Relaxed structures from a DFT study of the fcc Cu(111) / C49 ZrSi2(001) junction

They can include metastable forms and reference structures, such as a clean host or a free molecule. Learned potentials proposed many of the starting structures, and made any amorphous part.

The stack (95 Cu, 56 Si and 28 Zr atoms), relaxed in r2SCAN under constraints:
179
Lattice="9.1908 0 0 -0.7552 11.6861 0 0 0 35" pbc="T T F"
Cu 5.201 0.341 6.5
Cu 2.742 0.956 6.5
Cu 0.284 1.571 6.5
Cu 7.016 2.186 6.5
Cu 4.558 2.801 6.5
Cu 2.099 3.416 6.5
Cu 8.832 4.031 6.5
Cu 6.374 4.646 6.5
Cu 3.915 5.261 6.5
Cu 1.457 5.876 6.5
Cu 8.189 6.491 6.5
Cu 5.731 7.106 6.5
Cu 3.272 7.721 6.5
Cu 0.814 8.337 6.5
Cu 7.546 8.952 6.5
Cu 5.088 9.567 6.5
Cu 2.63 10.182 6.5
Cu 0.171 10.797 6.5
Cu 6.904 11.412 6.5
Cu 1.339 0.519 8.549
Cu 8.071 1.134 8.549
Cu 5.613 1.749 8.549
Cu 3.155 2.364 8.549
Cu 0.696 2.979 8.549
Cu 7.429 3.594 8.549
Cu 4.97 4.209 8.549
Cu 2.512 4.824 8.549
Cu 0.054 5.439 8.549
Cu 6.786 6.054 8.549
Cu 4.328 6.669 8.549
Cu 1.869 7.284 8.549
Cu 8.602 7.899 8.549
Cu 6.143 8.514 8.549
Cu 3.685 9.129 8.549
Cu 1.226 9.745 8.549
Cu 7.959 10.36 8.549
Cu 5.5 10.975 8.549
Cu 3.042 11.59 8.549
Cu 2.242 8.636 10.536
Cu 4.089 10.53 10.547
Cu 1.604 11.156 10.543
Cu 9.083 0.103 10.604
Cu 6.687 0.711 10.592
Cu 4.207 1.324 10.563
Cu 1.719 1.941 10.59
Cu 8.485 2.544 10.589
Cu 6.035 3.166 10.576
Cu 3.589 3.783 10.611
Cu 1.127 4.374 10.554
Cu 7.839 5.009 10.592
Cu 5.389 5.632 10.625
Cu 2.941 6.214 10.58
Cu 0.436 6.817 10.592
Cu 7.179 7.482 10.644
Cu 4.727 8.087 10.612
Cu -0.218 9.302 10.592
Cu 6.543 9.956 10.649
Cu 2.62 10.027 12.444
Cu 5.311 0.253 12.523
Cu 2.781 0.898 12.539
Cu 7.12 2.127 12.642
Cu 4.691 2.703 12.644
Cu 2.241 3.34 12.649
Cu -0.232 3.935 12.579
Cu 6.461 4.555 12.644
Cu 1.556 5.741 12.575
Cu 3.297 7.581 12.642
Cu 0.785 8.211 12.588
Cu 0.139 10.752 12.57
Cu 0.309 1.482 12.728
Cu 4.018 5.199 12.726
Cu 8.211 6.392 12.7
Cu 5.743 7.051 12.71
Cu 5.106 9.483 12.684
Cu 7.538 8.917 12.751
Cu 6.943 11.378 12.877
Cu 3.127 11.409 14.307
Cu 1.177 9.705 14.445
Cu 0.216 5.289 14.6
Cu 1.75 7.166 14.598
Cu 3.503 9.033 14.581
Cu 1.561 0.423 14.652
Cu 5.92 1.414 14.663
Cu 3.435 2.153 14.686
Cu 0.982 2.861 14.667
Cu 7.646 3.507 14.668
Cu 5.082 4.081 14.715
Cu 6.682 5.93 14.71
Cu 2.692 4.639 14.805
Cu 8.533 7.813 14.764
Cu 5.442 10.656 14.844
Cu 6.066 8.318 14.919
Cu 8.001 10.317 14.965
Cu 8.538 1.156 15.492
Cu 4.033 6.742 15.49
Si 1.945 5.994 16.63
Si 6.826 0.209 16.684
Si -0.207 3.196 16.66
Si 4.217 8.904 16.688
Si 7.615 8.599 16.846
Si 0.423 11.495 16.845
Zr 4.015 0.051 16.854
Si 3.354 2.829 16.869
Zr 6.167 2.937 16.941
Si 5.516 5.624 16.865
Zr 8.265 5.895 16.946
Zr 1.223 8.777 16.886
Zr 8.655 1.122 18.63
Si 2.272 1.315 18.573
Zr 1.598 4.05 18.618
Si 4.41 4.226 18.633
Si 0.874 6.829 18.633
Zr 3.736 6.952 18.637
Si 6.534 7.152 18.631
Si 2.976 9.737 18.601
Zr 5.842 9.887 18.626
Si -0.554 10.062 18.591
Si 5.757 0.981 18.662
Si 7.902 3.913 18.666
Zr 4.03 0.029 20.487
Si 6.98 0.12 20.495
Si 3.338 2.764 20.485
Si -0.086 3.033 20.492
Zr 6.146 2.953 20.508
Si 5.469 5.694 20.504
Zr 8.279 5.879 20.497
Si 2.033 5.963 20.491
Si 7.574 8.608 20.497
Zr 1.197 8.805 20.487
Si 4.134 8.89 20.482
Si 0.475 11.54 20.482
Si 5.757 1.01 22.344
Zr 8.697 1.103 22.335
Si 2.306 1.296 22.336
Si 7.877 3.934 22.344
Zr 1.617 4.027 22.331
Si 4.417 4.218 22.342
Si 0.801 6.863 22.341
Zr 3.733 6.951 22.335
Si 6.535 7.141 22.34
Si 2.905 9.777 22.34
Zr 5.837 9.868 22.335
Si -0.55 10.063 22.335
Zr 4.035 0.042 24.195
Si 6.983 0.126 24.195
Si 3.351 2.766 24.195
Si -0.099 3.047 24.195
Zr 6.144 2.964 24.195
Si 5.46 5.688 24.195
Zr 8.253 5.885 24.195
Si 2.01 5.969 24.195
Si 7.569 8.609 24.195
Zr 1.171 8.807 24.195
Si 4.118 8.89 24.195
Si 0.487 11.531 24.195
Si 5.757 1.019 26.039
Zr 8.704 1.103 26.039
Si 2.307 1.3 26.039
Si 7.866 3.941 26.039
Zr 1.622 4.024 26.039
Si 4.416 4.222 26.039
Si 0.784 6.862 26.039
Zr 3.731 6.946 26.039
Si 6.525 7.143 26.039
Si 2.893 9.784 26.039
Zr 5.84 9.867 26.039
Si -0.557 10.065 26.039
Zr 4.035 0.042 27.884
Si 6.983 0.126 27.884
Si 3.351 2.766 27.884
Si -0.099 3.047 27.884
Zr 6.144 2.964 27.884
Si 5.46 5.688 27.884
Zr 8.253 5.885 27.884
Si 2.01 5.969 27.884
Si 7.569 8.609 27.884
Zr 1.171 8.807 27.884
Si 4.118 8.89 27.884
Si 0.487 11.531 27.884

The stack (92 Cu, 56 Si and 28 Zr atoms), relaxed in r2SCAN under constraints:
176
Lattice="9.1908 0 0 -0.7552 11.6861 0 0 0 35" pbc="T T F"
Cu 5.201 0.341 6.5
Cu 2.742 0.956 6.5
Cu 0.284 1.571 6.5
Cu 7.016 2.186 6.5
Cu 4.558 2.801 6.5
Cu 2.099 3.416 6.5
Cu 8.832 4.031 6.5
Cu 6.374 4.646 6.5
Cu 3.915 5.261 6.5
Cu 1.457 5.876 6.5
Cu 8.189 6.491 6.5
Cu 5.731 7.106 6.5
Cu 3.272 7.721 6.5
Cu 0.814 8.337 6.5
Cu 7.546 8.952 6.5
Cu 5.088 9.567 6.5
Cu 2.63 10.182 6.5
Cu 0.171 10.797 6.5
Cu 6.904 11.412 6.5
Cu 1.339 0.519 8.549
Cu 8.071 1.134 8.549
Cu 5.613 1.749 8.549
Cu 3.155 2.364 8.549
Cu 0.696 2.979 8.549
Cu 7.429 3.594 8.549
Cu 4.97 4.209 8.549
Cu 2.512 4.824 8.549
Cu 0.054 5.439 8.549
Cu 6.786 6.054 8.549
Cu 4.328 6.669 8.549
Cu 1.869 7.284 8.549
Cu 8.602 7.899 8.549
Cu 6.143 8.514 8.549
Cu 3.685 9.129 8.549
Cu 1.226 9.745 8.549
Cu 7.959 10.36 8.549
Cu 5.5 10.975 8.549
Cu 3.042 11.59 8.549
Cu 9.125 0.076 10.546
Cu 1.11 4.374 10.536
Cu 5.406 5.586 10.536
Cu 2.969 6.245 10.515
Cu 6.623 0.703 10.591
Cu 4.182 1.33 10.602
Cu 1.73 1.93 10.622
Cu 8.425 2.528 10.571
Cu 3.529 3.745 10.628
Cu 7.821 5.025 10.599
Cu 0.458 6.85 10.599
Cu 7.229 7.461 10.581
Cu 4.766 8.098 10.598
Cu 2.293 8.704 10.611
Cu -0.18 9.318 10.586
Cu 6.55 9.915 10.578
Cu 4.087 10.526 10.625
Cu 1.64 11.157 10.612
Cu 6.001 3.162 10.658
Cu 8.896 3.948 12.486
Cu 4.086 5.172 12.534
Cu 1.655 5.793 12.462
Cu 5.833 6.902 12.52
Cu 6.953 11.358 12.527
Cu 5.145 0.269 12.637
Cu 0.255 1.491 12.578
Cu 3.407 7.593 12.607
Cu 0.861 8.305 12.62
Cu 7.597 8.823 12.631
Cu 0.199 10.74 12.635
Cu 2.786 0.887 12.693
Cu 2.667 10.128 12.73
Cu 6.994 2.05 12.764
Cu 4.602 2.743 12.767
Cu 2.08 3.309 12.801
Cu 6.515 4.495 12.811
Cu 8.291 6.391 12.797
Cu 5.222 9.54 12.773
Cu 0.584 5.055 14.416
Cu 8.601 2.746 14.538
Cu 1.845 7.193 14.501
Cu 6.527 0.181 14.555
Cu 1.236 0.626 14.585
Cu 2.986 4.779 14.588
Cu 6.137 7.942 14.573
Cu 3.728 8.91 14.575
Cu 7.75 10.351 14.562
Cu 5.339 5.449 14.727
Cu 3.315 2.23 14.817
Cu 8.611 7.979 14.84
Cu 1.084 9.782 14.785
Cu 5.883 2.765 15.132
Cu 2.991 11.452 15.178
Cu 7.701 5.714 15.331
Si 7.679 3.618 16.44
Si 0.617 6.476 16.374
Si 5.494 0.773 16.472
Si 4.182 3.955 16.471
Si 2.711 9.463 16.499
Zr 8.418 0.835 16.596
Zr 1.353 3.664 16.597
Zr 3.511 6.727 16.615
Zr 5.582 9.7 16.577
Si 2.107 1.021 16.665
Si 6.229 6.922 16.673
Si 8.424 9.801 16.659
Si 1.741 5.691 18.343
Si 3.116 2.51 18.377
Zr 5.907 2.7 18.37
Si 8.797 2.789 18.385
Si 5.197 5.415 18.369
Zr 8.019 5.6 18.379
Si 7.32 8.365 18.365
Zr 0.952 8.502 18.364
Si 3.889 8.664 18.396
Si 0.248 11.259 18.376
Zr 3.07 11.452 18.421
Si 5.942 11.597 18.392
Si 7.62 3.675 20.238
Zr 1.367 3.76 20.243
Si 4.174 3.956 20.249
Si 0.551 6.578 20.223
Zr 3.475 6.686 20.234
Si 6.278 6.873 20.249
Si 2.653 9.509 20.241
Si 8.402 9.795 20.247
Si 5.519 0.77 20.251
Zr 8.457 0.842 20.259
Si 2.074 1.039 20.258
Zr 5.595 9.621 20.264
Si 3.107 2.502 22.098
Zr 5.91 2.7 22.093
Si 8.842 2.787 22.096
Si 5.215 5.429 22.092
Zr 8.019 5.617 22.083
Si 1.762 5.703 22.092
Si 7.326 8.344 22.094
Zr 0.938 8.53 22.082
Si 3.873 8.625 22.096
Si 0.247 11.264 22.097
Zr 3.048 11.457 22.091
Si 5.983 11.553 22.102
Si 5.519 0.752 23.949
Zr 8.466 0.836 23.949
Si 2.069 1.033 23.949
Si 7.628 3.674 23.949
Zr 1.384 3.757 23.949
Si 4.178 3.955 23.949
Si 0.546 6.595 23.949
Zr 3.493 6.679 23.949
Si 6.287 6.876 23.949
Si 2.655 9.517 23.949
Zr 5.602 9.6 23.949
Si 8.396 9.798 23.949
Si 3.113 2.499 25.793
Zr 5.906 2.697 25.793
Si 8.854 2.78 25.793
Si 5.222 5.421 25.793
Zr 8.015 5.618 25.793
Si 1.772 5.702 25.793
Si 7.331 8.342 25.793
Zr 0.933 8.54 25.793
Si 3.881 8.623 25.793
Si 0.249 11.264 25.793
Zr 3.042 11.461 25.793
Si 5.989 11.545 25.793
Si 5.519 0.752 27.638
Zr 8.466 0.836 27.638
Si 2.069 1.033 27.638
Si 7.628 3.674 27.638
Zr 1.384 3.757 27.638
Si 4.178 3.955 27.638
Si 0.546 6.595 27.638
Zr 3.493 6.679 27.638
Si 6.287 6.876 27.638
Si 2.655 9.517 27.638
Zr 5.602 9.6 27.638
Si 8.396 9.798 27.638

One of the parted halves (95 Cu atoms), relaxed in r2SCAN with the first 38 atoms held:
95
Lattice="9.1908 0 0 -0.7552 11.6861 0 0 0 35" pbc="T T F"
Cu 5.201 0.341 6.5
Cu 2.742 0.956 6.5
Cu 0.284 1.571 6.5
Cu 7.016 2.186 6.5
Cu 4.558 2.801 6.5
Cu 2.099 3.416 6.5
Cu 8.832 4.031 6.5
Cu 6.374 4.646 6.5
Cu 3.915 5.261 6.5
Cu 1.457 5.876 6.5
Cu 8.189 6.491 6.5
Cu 5.731 7.106 6.5
Cu 3.272 7.721 6.5
Cu 0.814 8.337 6.5
Cu 7.546 8.952 6.5
Cu 5.088 9.567 6.5
Cu 2.63 10.182 6.5
Cu 0.171 10.797 6.5
Cu 6.904 11.412 6.5
Cu 1.339 0.519 8.549
Cu 8.071 1.134 8.549
Cu 5.613 1.749 8.549
Cu 3.155 2.364 8.549
Cu 0.696 2.979 8.549
Cu 7.429 3.594 8.549
Cu 4.97 4.209 8.549
Cu 2.512 4.824 8.549
Cu 0.054 5.439 8.549
Cu 6.786 6.054 8.549
Cu 4.328 6.669 8.549
Cu 1.869 7.284 8.549
Cu 8.602 7.899 8.549
Cu 6.143 8.514 8.549
Cu 3.685 9.129 8.549
Cu 1.226 9.745 8.549
Cu 7.959 10.36 8.549
Cu 5.5 10.975 8.549
Cu 3.042 11.59 8.549
Cu 9.127 0.081 10.59
Cu 6.669 0.697 10.59
Cu 4.21 1.311 10.59
Cu 1.752 1.926 10.59
Cu 8.484 2.542 10.59
Cu 6.026 3.156 10.59
Cu 3.568 3.772 10.59
Cu 1.109 4.387 10.59
Cu 7.842 5.002 10.59
Cu 5.383 5.616 10.59
Cu 2.925 6.232 10.59
Cu 0.467 6.847 10.59
Cu 7.199 7.462 10.59
Cu 4.74 8.077 10.59
Cu 2.282 8.692 10.59
Cu -0.176 9.307 10.59
Cu 6.556 9.922 10.59
Cu 4.098 10.537 10.59
Cu 1.639 11.152 10.59
Cu 5.266 0.258 12.631
Cu 2.807 0.874 12.632
Cu 0.35 1.489 12.633
Cu 7.082 2.103 12.632
Cu 4.624 2.718 12.632
Cu 2.165 3.334 12.632
Cu 8.898 3.949 12.633
Cu 6.44 4.564 12.632
Cu 3.981 5.179 12.632
Cu 1.522 5.794 12.632
Cu 8.255 6.409 12.632
Cu 5.797 7.024 12.632
Cu 3.338 7.639 12.632
Cu 0.88 8.255 12.632
Cu 7.613 8.87 12.632
Cu 5.154 9.484 12.631
Cu 2.695 10.099 12.632
Cu 0.237 10.715 12.633
Cu 6.97 11.33 12.632
Cu 1.4 0.437 14.658
Cu 8.133 1.052 14.658
Cu 5.675 1.666 14.657
Cu 3.216 2.282 14.657
Cu 0.759 2.897 14.659
Cu 7.491 3.511 14.657
Cu 5.032 4.127 14.656
Cu 2.573 4.743 14.658
Cu 0.114 5.357 14.658
Cu 6.847 5.972 14.656
Cu 4.389 6.588 14.657
Cu 1.931 7.203 14.657
Cu 8.664 7.817 14.658
Cu 6.205 8.432 14.656
Cu 3.747 9.048 14.656
Cu 1.288 9.663 14.658
Cu 8.021 10.278 14.658
Cu 5.563 10.893 14.655
Cu 3.104 11.508 14.656

One of the parted halves (56 Si and 28 Zr atoms), relaxed in r2SCAN with the first 36 atoms held:
84
Lattice="9.1908 0 0 -0.7552 11.6861 0 0 0 35" pbc="T T F"
Si 3.778 0.847 24.19
Zr 6.725 0.931 24.19
Si 0.328 1.128 24.19
Si 5.887 3.769 24.19
Zr 8.834 3.852 24.19
Si 2.437 4.05 24.19
Si 7.996 6.69 24.19
Zr 1.752 6.774 24.19
Si 4.546 6.971 24.19
Si 0.914 9.612 24.19
Zr 3.861 9.695 24.19
Si 6.654 9.893 24.19
Si 1.372 2.594 26.035
Zr 4.165 2.792 26.035
Si 7.113 2.875 26.035
Si 3.481 5.516 26.035
Zr 6.274 5.714 26.035
Si 0.031 5.797 26.035
Si 5.59 8.438 26.035
Zr 8.383 8.635 26.035
Si 2.14 8.719 26.035
Si 7.698 11.359 26.035
Zr 1.301 11.557 26.035
Si 4.248 11.64 26.035
Si 3.778 0.847 27.879
Zr 6.725 0.931 27.879
Si 0.328 1.128 27.879
Si 5.887 3.769 27.879
Zr 8.834 3.852 27.879
Si 2.437 4.05 27.879
Si 7.996 6.69 27.879
Zr 1.752 6.774 27.879
Si 4.546 6.971 27.879
Si 0.914 9.612 27.879
Zr 3.861 9.695 27.879
Si 6.654 9.893 27.879
Si 3.967 0.705 16.657
Si 6.076 3.626 16.658
Si 8.184 6.548 16.657
Si 1.103 9.469 16.658
Zr 6.712 0.941 16.861
Si 0.293 1.158 16.897
Zr 8.82 3.861 16.859
Si 2.399 4.078 16.898
Zr 1.738 6.783 16.86
Si 4.51 7 16.898
Zr 3.848 9.705 16.862
Si 6.618 9.921 16.897
Si 1.371 2.595 18.581
Zr 4.203 2.763 18.571
Si 7.111 2.877 18.635
Si 3.481 5.516 18.579
Zr 6.312 5.684 18.571
Si 0.028 5.799 18.635
Si 5.59 8.437 18.58
Zr 8.421 8.606 18.571
Si 2.138 8.719 18.636
Si 7.7 11.358 18.578
Zr 1.339 11.528 18.571
Si 4.246 11.643 18.635
Si 3.777 0.848 20.46
Zr 6.72 0.936 20.495
Si 0.337 1.121 20.483
Si 5.886 3.768 20.461
Zr 8.829 3.857 20.494
Si 2.446 4.043 20.482
Si 7.995 6.69 20.46
Zr 1.747 6.778 20.495
Si 4.555 6.964 20.482
Si 0.913 9.612 20.46
Zr 3.856 9.7 20.495
Si 6.664 9.886 20.482
Si 1.371 2.596 22.329
Zr 4.175 2.786 22.322
Si 7.099 2.883 22.335
Si 3.48 5.517 22.329
Zr 6.283 5.707 22.321
Si 0.017 5.805 22.335
Si 5.589 8.439 22.328
Zr 8.392 8.629 22.321
Si 2.126 8.726 22.335
Si 7.698 11.361 22.328
Zr 1.311 11.55 22.321
Si 4.234 11.648 22.335
